Relaxed crystal structures

Ag6MgMo10O33 (P1), relaxed in r2SCAN+U:
{"group": "P1", "cell": {"a": 7.597, "b": 8.466, "c": 11.471, "alpha": 77.53, "beta": 76.08, "gamma": 75.45}, "sites": [["Ag", "1a", 0, 0, 0], ["Ag", "1a", 0.1104, 0.7354, 0.4415], ["Ag", "1a", 0.2181, 0.3467, 0.4605], ["Ag", "1a", 0.345, 0.9017, 0.5344], ["Ag", "1a", 0.8124, 0.722, 0.906], ["Ag", "1a", 0.9179, 0.3541, 0.9653], ["Mg", "1a", 0.4133, 0.9472, 0.0196], ["Mo", "1a", 0.0175, 0.5823, 0.1813], ["Mo", "1a", 0.1177, 0.136, 0.2489], ["Mo", "1a", 0.2866, 0.5347, 0.7235], ["Mo", "1a", 0.3896, 0.3579, 0.0337], ["Mo", "1a", 0.4133, 0.1501, 0.7522], ["Mo", "1a", 0.5157, 0.5756, 0.1949], ["Mo", "1a", 0.6202, 0.1131, 0.2469], ["Mo", "1a", 0.7306, 0.5473, 0.6576], ["Mo", "1a", 0.7507, 0.3512, 0.3937], ["Mo", "1a", 0.8506, 0.1425, 0.6991], ["O", "1a", 0.0144, 0.3532, 0.3345], ["O", "1a", 0.0422, 1.0051, 0.6435], ["O", "1a", 0.0935, 0.6728, 0.7797], ["O", "1a", 0.1257, 0.3539, 0.0931], ["O", "1a", 0.1471, 0.0078, 0.3842], ["O", "1a", 0.1785, 0.0048, 0.1282], ["O", "1a", 0.2164, 0.3304, 0.8035], ["O", "1a", 0.2562, 0.5269, 0.5794], ["O", "1a", 0.2844, 0.5293, 0.1596], ["O", "1a", 0.3221, -0.0066, 0.8615], ["O", "1a", 0.3724, 0.509, 0.9063], ["O", "1a", 0.3644, 0.1422, 0.6149], ["O", "1a", 0.3776, 0.1838, 0.2129], ["O", "1a", 0.4011, 0.693, 0.3038], ["O", "1a", 0.4763, 0.6626, 0.6696], ["O", "1a", 0.4636, 0.1752, 0.9679], ["O", "1a", 0.5543, 0.3336, 0.7126], ["O", "1a", 0.5362, 0.3488, 0.3363], ["O", "1a", 0.5554, 0.7261, 0.0487], ["O", "1a", 0.5775, 0.9808, 0.3809], ["O", "1a", 0.6027, 0.3642, 0.087], ["O", "1a", 0.6624, 0.0183, 0.7464], ["O", "1a", 0.6829, 0.5161, 0.4733], ["O", "1a", 0.7136, -0.0092, 0.1359], ["O", "1a", 0.7559, 0.5265, 0.8065], ["O", "1a", 0.7783, 0.5232, 0.2134], ["O", "1a", 0.7674, 0.1833, 0.5103], ["O", "1a", 0.8456, 0.6998, 0.5812], ["O", "1a", 0.8447, 0.1741, 0.2574], ["O", "1a", 0.9108, 0.3517, 0.6214], ["O", "1a", 0.8791, 0.151, 0.8434], ["O", "1a", 0.9797, 0.706, 0.2885], ["O", "1a", 0.9989, 0.7152, 0.0451]]}

Mo2O3 (Fddd), relaxed in r2SCAN+U:
{"group": "Fddd", "origin": 2, "cell": {"a": 8.637, "b": 6.4, "c": 18.743}, "sites": [["Mo", "16g", 0.125, 0.125, 0.0374], ["Mo", "16g", 0.125, 0.125, 0.3832], ["O", "16f", 0.125, 0.3366, 0.125], ["O", "32h", 0.1184, 0.4021, 0.4503]]}

Mg3Mo2O6 (C2/m), relaxed in r2SCAN+U:
{"group": "C2/m", "cell": {"a": 5.189, "b": 8.951, "c": 5.348, "beta": 108.95}, "sites": [["Mo", "4g", 0, 0.1676, 0], ["Mg", "2c", 0, 0, 0.5], ["Mg", "4h", 0, 0.6588, 0.5], ["O", "4i", 0.2395, 0, 0.2723], ["O", "8j", 0.2659, 0.3231, 0.2672]]}

MgMo2O4 (Ima2), relaxed in r2SCAN+U:
{"group": "Ima2", "cell": {"a": 6.347, "b": 8.721, "c": 6.097}, "sites": [["Mg", "4b", 0.25, 0.1276, 0], ["Mo", "4a", 0, 0, 0.4966], ["Mo", "4b", 0.25, 0.7418, 0.2292], ["O", "4b", 0.25, 0.003, 0.7305], ["O", "4b", 0.25, 0.5123, 0.7599], ["O", "8c", 0.0113, 0.7458, 0.9799]]}

MgMo2O4 (P2/m), relaxed in r2SCAN+U:
{"group": "P2/m", "cell": {"a": 5.04, "b": 3.193, "c": 5.346, "beta": 107.74}, "sites": [["Mg", "1a", 0, 0, 0], ["Mo", "1f", 0, 0.5, 0.5], ["Mo", "1g", 0.5, 0, 0.5], ["O", "2m", 0.2161, 0, 0.7314], ["O", "2n", 0.2566, 0.5, 0.2522]]}

Mg7Mo2O10 (C2/m), relaxed in r2SCAN+U:
{"group": "C2/m", "cell": {"a": 10.426, "b": 6.056, "c": 12.561, "beta": 98.41}, "sites": [["Mo", "4g", 0, 0.2546, 0], ["Mo", "4i", 0.2395, 0, -0.0075], ["Mg", "8j", 0.1993, 0.2543, 0.2226], ["Mg", "4i", 0.4523, 0, 0.2205], ["Mg", "8j", 0.9021, 0.2414, 0.4004], ["Mg", "4i", 0.143, 0, 0.4003], ["Mg", "4i", 0.6504, 0, 0.4094], ["O", "8j", 0.8472, 0.2741, 0.0973], ["O", "4i", 0.0998, 0, 0.0961], ["O", "4i", 0.6037, 0, 0.1055], ["O", "8j", 0.0531, 0.263, 0.3083], ["O", "4i", 0.2968, 0, 0.2998], ["O", "4i", 0.7918, 0, 0.3081], ["O", "4f", 0.25, 0.25, 0.5], ["O", "2c", 0, 0, 0.5], ["O", "2d", 0, 0.5, 0.5]]}

Mg6Mo2O9 (C2/m), relaxed in r2SCAN+U:
{"group": "C2/m", "cell": {"a": 5.171, "b": 8.937, "c": 14.991, "beta": 90.52}, "sites": [["Mo", "8j", 0.3238, 0.3408, 0.0884], ["O", "2a", 0, 0, 0], ["O", "4g", 0, 0.3127, 0], ["O", "4i", 0.6742, 0, 0.182], ["O", "8j", 0.6494, 0.3224, 0.1778], ["Mg", "4i", 0.0012, 0, 0.2579], ["Mg", "8j", 0.9885, 0.3368, 0.2568], ["O", "4i", 0.3279, 0, 0.3371], ["O", "8j", 0.3294, 0.333, 0.3388], ["Mg", "4i", 0.6661, 0, 0.4191], ["Mg", "8j", 0.6636, 0.3324, 0.4191], ["O", "2c", 0, 0, 0.5], ["O", "4h", 0, 0.3341, 0.5]]}

Mg5Mo2O8 (P-3), relaxed in r2SCAN+U:
{"group": "P-3", "cell": {"a": 5.166, "c": 19.89}, "sites": [["Mo", "2d", "1/3", "2/3", 0.0079], ["Mo", "2d", "2/3", "1/3", 0.1322], ["Mo", "2c", 0, 0, 0.1254], ["O", "6g", 0.9846, 0.3301, 0.0641], ["O", "6g", 0.9829, 0.6706, 0.1973], ["Mg", "6g", 0.6601, 0.669, 0.2561], ["O", "2c", 0, 0, 0.3179], ["O", "2d", "1/3", "2/3", 0.3163], ["O", "2d", "2/3", "1/3", 0.3173], ["Mg", "6g", 0.6684, 0.002, 0.3781], ["O", "6g", 0.3334, -0.0007, 0.4391], ["Mg", "1b", 0, 0, 0.5], ["Mg", "2d", "1/3", "2/3", 0.4999]]}

Mg3Mo2O6 (C2/c), relaxed in r2SCAN+U:
{"group": "C2/c", "cell": {"a": 6.154, "b": 17.978, "c": 5.335, "beta": 126.64}, "sites": [["Mo", "4e", 0, 0.7086, 0.25], ["Mo", "4e", 0, 0.5478, 0.25], ["Mg", "4e", 0, 0.0411, 0.25], ["Mg", "4e", 0, 0.204, 0.25], ["Mg", "4e", 0, 0.3732, 0.25], ["O", "8f", 0.7433, 0.1263, 0.2149], ["O", "8f", 0.7592, 0.4635, 0.2446], ["O", "8f", 0.7344, 0.7861, 0.2503]]}

Mg6Mo2O9 (P-31m), relaxed in HSE06:
{"group": "P-31m", "cell": {"a": 5.109, "c": 7.486}, "sites": [["Mg", "6k", 0.3275, 0, 0.3373], ["Mo", "2c", "1/3", "2/3", 0], ["O", "1b", 0, 0, 0.5], ["O", "2d", "1/3", "2/3", 0.5], ["O", "6k", 0.3498, 0, 0.8197]]}

Mg6Mo2O9 (P-1), relaxed in r2SCAN+U:
{"group": "P-1", "cell": {"a": 5.164, "b": 5.164, "c": 22.386, "alpha": 92.2, "beta": 85.59, "gamma": 120}, "sites": [["Mo", "2i", 0.331, 0.6667, 0.007], ["Mo", "2i", 0.6274, 0.3334, 0.1178], ["Mo", "2i", 0.9628, 0, 0.1117], ["O", "2i", 0.9658, 0.3302, 0.0572], ["O", "2i", 0.6508, 0.6547, 0.0572], ["O", "2i", 0.3263, 0.0151, 0.0572], ["O", "2i", 0.9243, 0.6706, 0.1759], ["O", "2i", 0.2708, 0.3123, 0.1759], ["O", "2i", 0.6291, 0.0171, 0.1759], ["Mg", "2i", 0.5841, 0.669, 0.2282], ["Mg", "2i", 0.255, 0.9912, 0.2282], ["Mg", "2i", 0.9327, 0.3399, 0.2282], ["O", "2i", 0.9056, 0, 0.2833], ["O", "2i", 0.2394, 0.6667, 0.282], ["O", "2i", 0.5724, 0.3333, 0.2828], ["Mg", "2i", 0.5561, 0.0019, 0.337], ["Mg", "2i", 0.8858, 0.6665, 0.337], ["Mg", "2i", 0.2212, 0.3316, 0.337], ["O", "2i", 0.2031, -0.0006, 0.3913], ["O", "2i", 0.8701, 0.3341, 0.3913], ["O", "2i", 0.5355, 0.6665, 0.3913], ["Mg", "2i", 0.8514, 0, 0.4457], ["Mg", "2i", 0.1848, 0.6667, 0.4456], ["Mg", "2i", 0.5181, 0.3333, 0.4457], ["O", "1f", 0.5, 0, 0.5], ["O", "2i", 0.8333, 0.6668, 0.5]]}
